Relaxed structures: Cmmm Ta5B6(010) on F-43m AlSb(110)

8 cells of Ta5B6(010) on 3 of AlSb(110), with [100] along [001]; the film is strained by −0.4% and −1.8% in the plane and +0.7% along its normal. The learned potential PET-MAD placed the film on the substrate, for up to three pairs of terminations. DFT then relaxed up to 6 Å on each side of the interface, with the rest of the substrate held and the rest of the film rigid, and the same atoms of each slab alone.

The interface (33 Al, 96 B, 33 Sb and 80 Ta atoms), relaxed in r2SCAN+rVV10:
242
Lattice="0 6.1652 0 -13.0783 0 0 0 0 60.48" pbc="T T F"
Sb -10.903 1.735 7.716
Sb -6.543 1.735 7.716
Sb -2.184 1.735 7.716
Al -8.726 0.486 8.526
Al -4.366 0.486 8.526
Al -0.007 0.486 8.526
Al -10.896 3.056 10.044
Al -6.537 3.056 10.044
Al -2.177 3.056 10.044
Sb -13.076 4.606 10.182
Sb -8.717 4.606 10.182
Sb -4.357 4.606 10.182
Al -8.72 0.02 12.342
Al -4.36 0.02 12.342
Al -0.001 0.02 12.342
Sb -10.897 1.57 12.297
Sb -6.538 1.57 12.297
Sb -2.178 1.57 12.297
Al -10.899 3.083 14.499
Al -6.539 3.083 14.499
Al -2.18 3.083 14.499
Sb -8.719 4.624 14.499
Sb -4.359 4.624 14.499
Sb 0 4.624 14.499
Al -8.719 0 16.679
Al -4.359 0 16.679
Al 0 0 16.679
Sb -10.899 1.541 16.679
Sb -6.539 1.541 16.679
Sb -2.18 1.541 16.679
Al -10.899 3.083 18.858
Al -6.539 3.083 18.858
Al -2.18 3.083 18.858
Sb -8.719 4.624 18.858
Sb -4.359 4.624 18.858
Sb 0 4.624 18.858
Al -8.719 0 21.038
Al -4.359 0 21.038
Al 0 0 21.038
Sb -10.899 1.541 21.038
Sb -6.539 1.541 21.038
Sb -2.18 1.541 21.038
Al -10.899 3.083 23.218
Al -6.539 3.083 23.218
Al -2.18 3.083 23.218
Sb -8.719 4.624 23.218
Sb -4.359 4.624 23.218
Sb 0 4.624 23.218
Al -0.004 0.013 25.372
Sb -10.904 1.519 25.383
Sb -6.543 1.481 25.373
Sb -2.183 1.519 25.383
Al -8.714 6.124 25.419
Al -4.373 6.124 25.418
Al -2.093 3.191 27.449
Al -11.002 3.184 27.454
Sb -8.664 4.422 27.503
Sb -4.43 4.429 27.507
Sb -0.007 4.809 27.64
Al -6.545 2.801 27.677
Sb -10.72 1.557 29.531
Sb -2.378 1.574 29.533
Sb -6.556 0.926 29.732
Al -9.063 5.663 29.774
Al -4.036 5.683 29.773
Al -0.016 0.152 29.916
B -9.809 2.002 31.609
B -3.313 2.002 31.608
B -0.021 5.048 31.641
B -6.561 2.023 31.695
B -0.02 2.001 31.745
B -6.561 5.023 31.738
B -9.814 5.061 31.667
B -3.308 5.061 31.668
Ta -11.472 0.449 32.135
Ta -1.648 0.447 32.136
Ta -11.472 3.529 32.142
Ta -1.651 3.528 32.14
Ta -8.158 0.441 32.162
Ta -4.964 0.44 32.159
Ta -8.186 3.533 32.17
Ta -4.936 3.533 32.169
Ta -9.839 1.977 34
Ta -6.561 1.972 34.034
Ta -3.282 1.977 34
Ta -9.828 5.058 34.011
Ta -3.293 5.058 34.011
Ta -0.022 5.06 34.016
Ta -0.022 1.981 34.059
Ta -6.561 5.053 34.06
B -11.466 0.432 34.712
B -8.205 0.432 34.716
B -4.917 0.432 34.717
B -1.656 0.432 34.712
B -11.464 3.521 34.7
B -8.201 3.514 34.712
B -4.92 3.514 34.712
B -1.657 3.522 34.699
B -11.458 1.97 35.717
B -8.203 1.969 35.716
B -4.919 1.969 35.715
B -1.664 1.97 35.717
B -11.465 5.057 35.714
B -8.206 5.055 35.724
B -4.916 5.055 35.724
B -1.657 5.057 35.714
Ta -9.834 0.429 36.627
Ta -6.561 0.431 36.63
Ta -3.288 0.429 36.627
Ta -0.022 0.426 36.634
Ta -9.831 3.513 36.626
Ta -6.561 3.513 36.63
Ta -3.291 3.513 36.626
Ta -0.022 3.515 36.627
B -11.465 1.969 37.516
B -8.195 1.969 37.516
B -4.926 1.969 37.516
B -1.656 1.969 37.516
B -11.465 5.052 37.516
B -8.195 5.052 37.516
B -4.926 5.052 37.516
B -1.656 5.052 37.516
B -11.466 0.428 38.488
B -8.197 0.428 38.488
B -4.927 0.428 38.488
B -1.657 0.428 38.488
B -11.466 3.511 38.488
B -8.197 3.511 38.488
B -4.927 3.511 38.488
B -1.657 3.511 38.488
Ta -9.831 1.969 39.217
Ta -6.562 1.969 39.217
Ta -3.292 1.969 39.217
Ta -0.023 1.969 39.217
Ta -9.831 5.052 39.217
Ta -6.562 5.052 39.217
Ta -3.292 5.052 39.217
Ta -0.023 5.052 39.217
Ta -11.466 0.428 41.034
Ta -8.197 0.428 41.034
Ta -4.927 0.428 41.034
Ta -1.658 0.428 41.034
Ta -11.466 3.511 41.034
Ta -8.197 3.511 41.034
Ta -4.927 3.511 41.034
Ta -1.658 3.511 41.034
B -9.832 1.969 41.779
B -6.562 1.969 41.779
B -3.292 1.969 41.779
B -0.023 1.969 41.779
B -9.832 5.052 41.779
B -6.562 5.052 41.779
B -3.292 5.052 41.779
B -0.023 5.052 41.779
B -9.831 0.428 42.827
B -6.562 0.428 42.827
B -3.292 0.428 42.827
B -0.022 0.428 42.827
B -9.831 3.511 42.827
B -6.562 3.511 42.827
B -3.292 3.511 42.827
B -0.022 3.511 42.827
Ta -11.466 1.969 43.571
Ta -8.196 1.969 43.571
Ta -4.927 1.969 43.571
Ta -1.657 1.969 43.571
Ta -11.466 5.051 43.571
Ta -8.196 5.051 43.571
Ta -4.927 5.051 43.571
Ta -1.657 5.051 43.571
Ta -9.832 0.428 45.388
Ta -6.562 0.428 45.388
Ta -3.293 0.428 45.388
Ta -0.023 0.428 45.388
Ta -9.832 3.51 45.388
Ta -6.562 3.51 45.388
Ta -3.293 3.51 45.388
Ta -0.023 3.51 45.388
B -11.466 1.968 46.117
B -8.197 1.968 46.117
B -4.927 1.968 46.117
B -1.658 1.968 46.117
B -11.466 5.051 46.117
B -8.197 5.051 46.117
B -4.927 5.051 46.117
B -1.658 5.051 46.117
B -11.466 0.428 47.088
B -8.196 0.428 47.088
B -4.926 0.428 47.088
B -1.657 0.428 47.088
B -11.466 3.51 47.088
B -8.196 3.51 47.088
B -4.926 3.51 47.088
B -1.657 3.51 47.088
Ta -9.83 1.969 47.992
Ta -6.56 1.969 47.992
Ta -3.29 1.969 47.992
Ta -0.021 1.969 47.992
Ta -9.83 5.052 47.992
Ta -6.56 5.052 47.992
Ta -3.29 5.052 47.992
Ta -0.021 5.052 47.992
B -11.465 0.428 48.876
B -8.196 0.428 48.876
B -4.926 0.428 48.876
B -1.657 0.428 48.876
B -11.465 3.51 48.876
B -8.196 3.51 48.876
B -4.926 3.51 48.876
B -1.657 3.51 48.876
B -11.466 1.97 49.882
B -8.196 1.97 49.882
B -4.927 1.97 49.882
B -1.657 1.97 49.882
B -11.466 5.053 49.882
B -8.196 5.053 49.882
B -4.927 5.053 49.882
B -1.657 5.053 49.882
Ta -9.831 0.428 50.552
Ta -6.561 0.428 50.552
Ta -3.291 0.428 50.552
Ta -0.022 0.428 50.552
Ta -9.831 3.511 50.552
Ta -6.561 3.511 50.552
Ta -3.291 3.511 50.552
Ta -0.022 3.511 50.552
Ta -11.464 1.969 52.45
Ta -8.195 1.969 52.45
Ta -4.925 1.969 52.45
Ta -1.655 1.969 52.45
Ta -11.464 5.052 52.45
Ta -8.195 5.052 52.45
Ta -4.925 5.052 52.45
Ta -1.655 5.052 52.45
B -9.828 0.427 52.845
B -6.559 0.427 52.845
B -3.289 0.427 52.845
B -0.02 0.427 52.845
B -9.828 3.51 52.845
B -6.559 3.51 52.845
B -3.289 3.51 52.845
B -0.02 3.51 52.845

The strained slab of Cmmm Ta5B6(010) alone (96 B and 80 Ta atoms), relaxed in r2SCAN+rVV10:
176
Lattice="0 6.1652 0 -13.0783 0 0 0 0 34.56" pbc="T T F"
B -9.839 1.803 6.655
B -6.57 1.803 6.655
B -3.3 1.803 6.655
B -0.03 1.803 6.655
B -9.839 4.886 6.655
B -6.57 4.886 6.655
B -3.3 4.886 6.655
B -0.03 4.886 6.655
Ta -11.474 0.262 7.075
Ta -8.204 0.262 7.075
Ta -4.935 0.262 7.075
Ta -1.665 0.262 7.075
Ta -11.474 3.344 7.075
Ta -8.204 3.344 7.075
Ta -4.935 3.344 7.075
Ta -1.665 3.344 7.075
Ta -9.839 1.803 9.008
Ta -6.57 1.803 9.008
Ta -3.3 1.803 9.008
Ta -0.031 1.803 9.008
Ta -9.839 4.885 9.008
Ta -6.57 4.885 9.008
Ta -3.3 4.885 9.008
Ta -0.031 4.885 9.008
B -11.474 0.262 9.673
B -8.204 0.262 9.673
B -4.935 0.262 9.673
B -1.665 0.262 9.673
B -11.474 3.344 9.673
B -8.204 3.344 9.673
B -4.935 3.344 9.673
B -1.665 3.344 9.673
B -11.474 1.803 10.686
B -8.204 1.803 10.686
B -4.935 1.803 10.686
B -1.665 1.803 10.686
B -11.474 4.886 10.686
B -8.204 4.886 10.686
B -4.935 4.886 10.686
B -1.665 4.886 10.686
Ta -9.839 0.262 11.599
Ta -6.57 0.262 11.599
Ta -3.3 0.262 11.599
Ta -0.03 0.262 11.599
Ta -9.839 3.344 11.599
Ta -6.57 3.344 11.599
Ta -3.3 3.344 11.599
Ta -0.03 3.344 11.599
B -11.474 1.803 12.488
B -8.204 1.803 12.488
B -4.934 1.803 12.488
B -1.665 1.803 12.488
B -11.474 4.885 12.488
B -8.204 4.885 12.488
B -4.934 4.885 12.488
B -1.665 4.885 12.488
B -11.475 0.262 13.459
B -8.205 0.262 13.459
B -4.936 0.262 13.459
B -1.666 0.262 13.459
B -11.475 3.345 13.459
B -8.205 3.345 13.459
B -4.936 3.345 13.459
B -1.666 3.345 13.459
Ta -9.84 1.803 14.189
Ta -6.571 1.803 14.189
Ta -3.301 1.803 14.189
Ta -0.031 1.803 14.189
Ta -9.84 4.886 14.189
Ta -6.571 4.886 14.189
Ta -3.301 4.886 14.189
Ta -0.031 4.886 14.189
Ta -11.475 0.262 16.005
Ta -8.206 0.262 16.005
Ta -4.936 0.262 16.005
Ta -1.666 0.262 16.005
Ta -11.475 3.345 16.005
Ta -8.206 3.345 16.005
Ta -4.936 3.345 16.005
Ta -1.666 3.345 16.005
B -9.84 1.803 16.75
B -6.571 1.803 16.75
B -3.301 1.803 16.75
B -0.032 1.803 16.75
B -9.84 4.885 16.75
B -6.571 4.885 16.75
B -3.301 4.885 16.75
B -0.032 4.885 16.75
B -9.84 0.262 17.798
B -6.57 0.262 17.798
B -3.301 0.262 17.798
B -0.031 0.262 17.798
B -9.84 3.344 17.798
B -6.57 3.344 17.798
B -3.301 3.344 17.798
B -0.031 3.344 17.798
Ta -11.475 1.802 18.543
Ta -8.205 1.802 18.543
Ta -4.936 1.802 18.543
Ta -1.666 1.802 18.543
Ta -11.475 4.885 18.543
Ta -8.205 4.885 18.543
Ta -4.936 4.885 18.543
Ta -1.666 4.885 18.543
Ta -9.841 0.262 20.36
Ta -6.571 0.262 20.36
Ta -3.301 0.262 20.36
Ta -0.032 0.262 20.36
Ta -9.841 3.344 20.36
Ta -6.571 3.344 20.36
Ta -3.301 3.344 20.36
Ta -0.032 3.344 20.36
B -11.475 1.802 21.088
B -8.206 1.802 21.088
B -4.936 1.802 21.088
B -1.666 1.802 21.088
B -11.475 4.885 21.088
B -8.206 4.885 21.088
B -4.936 4.885 21.088
B -1.666 4.885 21.088
B -11.474 0.262 22.06
B -8.205 0.262 22.06
B -4.935 0.262 22.06
B -1.666 0.262 22.06
B -11.474 3.344 22.06
B -8.205 3.344 22.06
B -4.935 3.344 22.06
B -1.666 3.344 22.06
Ta -9.838 1.803 22.964
Ta -6.569 1.803 22.964
Ta -3.299 1.803 22.964
Ta -0.03 1.803 22.964
Ta -9.838 4.886 22.964
Ta -6.569 4.886 22.964
Ta -3.299 4.886 22.964
Ta -0.03 4.886 22.964
B -11.474 0.261 23.848
B -8.204 0.261 23.848
B -4.935 0.261 23.848
B -1.665 0.261 23.848
B -11.474 3.344 23.848
B -8.204 3.344 23.848
B -4.935 3.344 23.848
B -1.665 3.344 23.848
B -11.475 1.804 24.853
B -8.205 1.804 24.853
B -4.936 1.804 24.853
B -1.666 1.804 24.853
B -11.475 4.886 24.853
B -8.205 4.886 24.853
B -4.936 4.886 24.853
B -1.666 4.886 24.853
Ta -9.839 0.262 25.523
Ta -6.57 0.262 25.523
Ta -3.3 0.262 25.523
Ta -0.031 0.262 25.523
Ta -9.839 3.345 25.523
Ta -6.57 3.345 25.523
Ta -3.3 3.345 25.523
Ta -0.031 3.345 25.523
Ta -11.473 1.803 27.422
Ta -8.203 1.803 27.422
Ta -4.934 1.803 27.422
Ta -1.664 1.803 27.422
Ta -11.473 4.885 27.422
Ta -8.203 4.885 27.422
Ta -4.934 4.885 27.422
Ta -1.664 4.885 27.422
B -9.837 0.261 27.816
B -6.568 0.261 27.816
B -3.298 0.261 27.816
B -0.028 0.261 27.816
B -9.837 3.344 27.816
B -6.568 3.344 27.816
B -3.298 3.344 27.816
B -0.028 3.344 27.816

The interface (33 Al, 96 B, 33 Sb and 80 Ta atoms), relaxed in r2SCAN+rVV10:
242
Lattice="0 6.1652 0 -13.0783 0 0 0 0 60.48" pbc="T T F"
Sb -10.903 1.735 7.678
Sb -6.543 1.735 7.678
Sb -2.184 1.735 7.678
Al -8.726 0.486 8.489
Al -4.366 0.486 8.489
Al -0.007 0.486 8.489
Al -10.896 3.056 10.006
Al -6.537 3.056 10.006
Al -2.177 3.056 10.006
Sb -13.076 4.606 10.145
Sb -8.717 4.606 10.145
Sb -4.357 4.606 10.145
Al -8.72 0.02 12.304
Al -4.36 0.02 12.304
Al -0.001 0.02 12.304
Sb -10.897 1.57 12.259
Sb -6.538 1.57 12.259
Sb -2.178 1.57 12.259
Al -10.899 3.083 14.461
Al -6.539 3.083 14.461
Al -2.18 3.083 14.461
Sb -8.719 4.624 14.461
Sb -4.359 4.624 14.461
Sb 0 4.624 14.461
Al -8.719 0 16.641
Al -4.359 0 16.641
Al 0 0 16.641
Sb -10.899 1.541 16.641
Sb -6.539 1.541 16.641
Sb -2.18 1.541 16.641
Al -10.899 3.083 18.821
Al -6.539 3.083 18.821
Al -2.18 3.083 18.821
Sb -8.719 4.624 18.821
Sb -4.359 4.624 18.821
Sb 0 4.624 18.821
Al -8.719 0 21.001
Al -4.359 0 21.001
Al 0 0 21.001
Sb -10.899 1.541 21.001
Sb -6.539 1.541 21.001
Sb -2.18 1.541 21.001
Al -10.899 3.083 23.18
Al -6.539 3.083 23.18
Al -2.18 3.083 23.18
Sb -8.719 4.624 23.18
Sb -4.359 4.624 23.18
Sb 0 4.624 23.18
Al -13.048 0.039 25.314
Al -4.369 0.03 25.32
Sb -6.53 1.54 25.348
Sb -10.887 1.549 25.354
Sb -2.171 1.553 25.351
Al -8.71 6.143 25.402
Al -2.163 3.375 27.277
Al -6.416 3.044 27.548
Sb -8.702 4.394 27.455
Al -10.998 3.058 27.555
Sb -13.041 4.792 27.556
Sb -4.369 4.777 27.561
Sb -10.652 1.185 29.497
Sb -6.707 1.167 29.509
Sb -2.138 2.109 29.661
Al -4.09 0.158 29.786
Al -0.18 0.168 29.79
Al -8.674 5.306 29.911
B -10.283 2.148 31.445
B -7.045 2.148 31.449
B -3.801 2.083 31.397
B -0.451 2.086 31.4
B -3.763 5.14 31.44
B -0.488 5.139 31.44
B -10.251 5.162 31.443
B -7.077 5.157 31.442
Ta -2.124 0.498 32.234
Ta -11.917 0.572 32.188
Ta -5.413 0.57 32.19
Ta -11.924 3.647 32.233
Ta -5.404 3.646 32.234
Ta -2.125 3.602 32.218
Ta -8.663 0.591 32.288
Ta -8.664 3.659 32.284
B -10.313 2.092 33.146
B -7.016 2.091 33.149
B -3.74 2.085 33.136
B -0.508 2.087 33.139
B -3.764 5.177 33.13
B -0.485 5.177 33.131
B -10.29 5.179 33.158
B -7.037 5.179 33.159
B -3.749 0.548 34.106
B -0.499 0.548 34.107
B -10.299 0.553 34.135
B -7.029 0.553 34.136
B -10.309 3.633 34.13
B -7.019 3.632 34.131
B -3.755 3.629 34.099
B -0.494 3.63 34.1
Ta -11.942 2.092 34.848
Ta -5.385 2.091 34.848
Ta -2.124 2.09 34.848
Ta -11.935 5.174 34.842
Ta -5.392 5.173 34.842
Ta -8.664 2.092 34.858
Ta -8.664 5.172 34.87
Ta -2.124 5.17 34.855
Ta -10.298 0.549 36.668
Ta -7.029 0.549 36.668
Ta -3.759 0.549 36.668
Ta -0.49 0.549 36.668
Ta -10.298 3.632 36.668
Ta -7.029 3.632 36.668
Ta -3.759 3.632 36.668
Ta -0.49 3.632 36.668
B -11.933 2.09 37.413
B -8.664 2.09 37.413
B -5.394 2.09 37.413
B -2.124 2.09 37.413
B -11.933 5.173 37.413
B -8.664 5.173 37.413
B -5.394 5.173 37.413
B -2.124 5.173 37.413
B -11.933 0.549 38.461
B -8.663 0.549 38.461
B -5.394 0.549 38.461
B -2.124 0.549 38.461
B -11.933 3.632 38.461
B -8.663 3.632 38.461
B -5.394 3.632 38.461
B -2.124 3.632 38.461
Ta -10.298 2.09 39.205
Ta -7.028 2.09 39.205
Ta -3.759 2.09 39.205
Ta -0.489 2.09 39.205
Ta -10.298 5.173 39.205
Ta -7.028 5.173 39.205
Ta -3.759 5.173 39.205
Ta -0.489 5.173 39.205
Ta -11.933 0.549 41.022
Ta -8.664 0.549 41.022
Ta -5.394 0.549 41.022
Ta -2.125 0.549 41.022
Ta -11.933 3.631 41.022
Ta -8.664 3.631 41.022
Ta -5.394 3.631 41.022
Ta -2.125 3.631 41.022
B -10.299 2.089 41.751
B -7.029 2.089 41.751
B -3.759 2.089 41.751
B -0.49 2.089 41.751
B -10.299 5.172 41.751
B -7.029 5.172 41.751
B -3.759 5.172 41.751
B -0.49 5.172 41.751
B -10.298 0.549 42.722
B -7.028 0.549 42.722
B -3.758 0.549 42.722
B -0.489 0.549 42.722
B -10.298 3.631 42.722
B -7.028 3.631 42.722
B -3.758 3.631 42.722
B -0.489 3.631 42.722
Ta -11.931 2.091 43.626
Ta -8.662 2.091 43.626
Ta -5.392 2.091 43.626
Ta -2.122 2.091 43.626
Ta -11.931 5.173 43.626
Ta -8.662 5.173 43.626
Ta -5.392 5.173 43.626
Ta -2.122 5.173 43.626
B -10.297 0.549 44.53
B -7.027 0.549 44.53
B -3.758 0.549 44.53
B -0.488 0.549 44.53
B -10.297 3.632 44.53
B -7.027 3.632 44.53
B -3.758 3.632 44.53
B -0.488 3.632 44.53
B -10.298 2.091 45.502
B -7.029 2.091 45.502
B -3.759 2.091 45.502
B -0.489 2.091 45.502
B -10.298 5.173 45.502
B -7.029 5.173 45.502
B -3.759 5.173 45.502
B -0.489 5.173 45.502
Ta -11.933 0.549 46.231
Ta -8.663 0.549 46.231
Ta -5.394 0.549 46.231
Ta -2.124 0.549 46.231
Ta -11.933 3.632 46.231
Ta -8.663 3.632 46.231
Ta -5.394 3.632 46.231
Ta -2.124 3.632 46.231
Ta -10.298 2.09 48.042
Ta -7.028 2.09 48.042
Ta -3.759 2.09 48.042
Ta -0.489 2.09 48.042
Ta -10.298 5.173 48.042
Ta -7.028 5.173 48.042
Ta -3.759 5.173 48.042
Ta -0.489 5.173 48.042
B -11.932 0.548 48.776
B -8.663 0.548 48.776
B -5.393 0.548 48.776
B -2.124 0.548 48.776
B -11.932 3.631 48.776
B -8.663 3.631 48.776
B -5.393 3.631 48.776
B -2.124 3.631 48.776
B -11.932 2.089 49.841
B -8.662 2.089 49.841
B -5.393 2.089 49.841
B -2.123 2.089 49.841
B -11.932 5.172 49.841
B -8.662 5.172 49.841
B -5.393 5.172 49.841
B -2.123 5.172 49.841
Ta -10.298 0.547 50.537
Ta -7.028 0.547 50.537
Ta -3.758 0.547 50.537
Ta -0.489 0.547 50.537
Ta -10.298 3.63 50.537
Ta -7.028 3.63 50.537
Ta -3.758 3.63 50.537
Ta -0.489 3.63 50.537
Ta -11.932 2.088 52.438
Ta -8.662 2.088 52.438
Ta -5.392 2.088 52.438
Ta -2.123 2.088 52.438
Ta -11.932 5.171 52.438
Ta -8.662 5.171 52.438
Ta -5.392 5.171 52.438
Ta -2.123 5.171 52.438
B -10.296 0.546 52.832
B -7.026 0.546 52.832
B -3.757 0.546 52.832
B -0.487 0.546 52.832
B -10.296 3.629 52.832
B -7.026 3.629 52.832
B -3.757 3.629 52.832
B -0.487 3.629 52.832

The strained slab of Cmmm Ta5B6(010) alone (96 B and 80 Ta atoms), relaxed in r2SCAN+rVV10:
176
Lattice="0 6.1652 0 -13.0783 0 0 0 0 34.56" pbc="T T F"
B -10.292 2.116 6.592
B -7.022 2.116 6.592
B -3.753 2.116 6.592
B -0.483 2.116 6.592
B -10.292 5.199 6.592
B -7.022 5.199 6.592
B -3.753 5.199 6.592
B -0.483 5.199 6.592
Ta -11.926 0.575 7.337
Ta -8.656 0.575 7.337
Ta -5.387 0.575 7.337
Ta -2.118 0.575 7.337
Ta -11.926 3.657 7.336
Ta -8.656 3.657 7.337
Ta -5.387 3.657 7.337
Ta -2.117 3.657 7.337
B -10.291 2.116 8.307
B -7.022 2.116 8.307
B -3.752 2.116 8.307
B -0.483 2.116 8.307
B -10.291 5.199 8.307
B -7.022 5.199 8.307
B -3.752 5.199 8.307
B -0.483 5.199 8.307
B -10.291 0.575 9.276
B -7.022 0.575 9.276
B -3.752 0.575 9.276
B -0.483 0.575 9.276
B -10.291 3.658 9.275
B -7.022 3.658 9.275
B -3.752 3.658 9.275
B -0.483 3.658 9.275
Ta -11.926 2.116 10.001
Ta -8.657 2.116 10.001
Ta -5.387 2.116 10.001
Ta -2.118 2.116 10.001
Ta -11.926 5.199 10.001
Ta -8.657 5.199 10.001
Ta -5.387 5.199 10.001
Ta -2.117 5.199 10.001
Ta -10.291 0.575 11.814
Ta -7.022 0.575 11.814
Ta -3.752 0.575 11.814
Ta -0.483 0.575 11.814
Ta -10.291 3.658 11.814
Ta -7.022 3.658 11.814
Ta -3.752 3.658 11.814
Ta -0.483 3.658 11.814
B -11.926 2.116 12.559
B -8.657 2.116 12.559
B -5.387 2.116 12.559
B -2.118 2.116 12.559
B -11.926 5.198 12.559
B -8.657 5.198 12.559
B -5.387 5.198 12.559
B -2.118 5.198 12.559
B -11.926 0.575 13.607
B -8.656 0.575 13.607
B -5.387 0.575 13.607
B -2.117 0.575 13.607
B -11.926 3.657 13.607
B -8.656 3.657 13.607
B -5.387 3.657 13.607
B -2.117 3.657 13.607
Ta -10.291 2.115 14.352
Ta -7.021 2.115 14.352
Ta -3.752 2.115 14.352
Ta -0.482 2.115 14.352
Ta -10.291 5.198 14.352
Ta -7.021 5.198 14.352
Ta -3.752 5.198 14.352
Ta -0.482 5.198 14.352
Ta -11.927 0.574 16.169
Ta -8.657 0.574 16.169
Ta -5.387 0.574 16.169
Ta -2.118 0.574 16.169
Ta -11.927 3.657 16.169
Ta -8.657 3.657 16.169
Ta -5.387 3.657 16.169
Ta -2.118 3.657 16.169
B -10.292 2.115 16.897
B -7.022 2.115 16.897
B -3.752 2.115 16.897
B -0.483 2.115 16.897
B -10.292 5.198 16.897
B -7.022 5.198 16.897
B -3.752 5.198 16.897
B -0.483 5.198 16.897
B -10.291 0.574 17.869
B -7.021 0.574 17.869
B -3.752 0.574 17.869
B -0.482 0.574 17.869
B -10.291 3.657 17.869
B -7.021 3.657 17.869
B -3.752 3.657 17.869
B -0.482 3.657 17.869
Ta -11.924 2.116 18.773
Ta -8.655 2.116 18.773
Ta -5.385 2.116 18.773
Ta -2.115 2.116 18.773
Ta -11.924 5.199 18.773
Ta -8.655 5.199 18.773
Ta -5.385 5.199 18.773
Ta -2.115 5.199 18.773
B -10.29 0.575 19.677
B -7.02 0.575 19.677
B -3.751 0.575 19.677
B -0.481 0.575 19.677
B -10.29 3.657 19.677
B -7.02 3.657 19.677
B -3.751 3.657 19.677
B -0.481 3.657 19.677
B -10.291 2.116 20.648
B -7.022 2.116 20.648
B -3.752 2.116 20.648
B -0.482 2.116 20.648
B -10.291 5.199 20.648
B -7.022 5.199 20.648
B -3.752 5.199 20.648
B -0.482 5.199 20.648
Ta -11.926 0.575 21.377
Ta -8.656 0.575 21.377
Ta -5.387 0.575 21.377
Ta -2.117 0.575 21.377
Ta -11.926 3.657 21.377
Ta -8.656 3.657 21.377
Ta -5.387 3.657 21.377
Ta -2.117 3.657 21.377
Ta -10.291 2.115 23.188
Ta -7.021 2.115 23.188
Ta -3.752 2.115 23.188
Ta -0.482 2.115 23.188
Ta -10.291 5.198 23.188
Ta -7.021 5.198 23.188
Ta -3.752 5.198 23.188
Ta -0.482 5.198 23.188
B -11.925 0.574 23.922
B -8.656 0.574 23.922
B -5.386 0.574 23.922
B -2.117 0.574 23.922
B -11.925 3.656 23.922
B -8.656 3.656 23.922
B -5.386 3.656 23.922
B -2.117 3.656 23.922
B -11.925 2.115 24.987
B -8.656 2.115 24.987
B -5.386 2.115 24.987
B -2.116 2.115 24.987
B -11.925 5.197 24.987
B -8.656 5.197 24.987
B -5.386 5.197 24.987
B -2.116 5.197 24.987
Ta -10.291 0.573 25.683
Ta -7.021 0.573 25.683
Ta -3.751 0.573 25.683
Ta -0.482 0.573 25.683
Ta -10.291 3.655 25.683
Ta -7.021 3.655 25.683
Ta -3.751 3.655 25.683
Ta -0.482 3.655 25.683
Ta -11.925 2.114 27.584
Ta -8.655 2.114 27.584
Ta -5.385 2.114 27.584
Ta -2.116 2.114 27.584
Ta -11.925 5.196 27.584
Ta -8.655 5.196 27.584
Ta -5.385 5.196 27.584
Ta -2.116 5.196 27.584
B -10.289 0.572 27.978
B -7.019 0.572 27.978
B -3.75 0.572 27.978
B -0.48 0.572 27.978
B -10.289 3.655 27.978
B -7.019 3.655 27.978
B -3.75 3.655 27.978
B -0.48 3.655 27.978
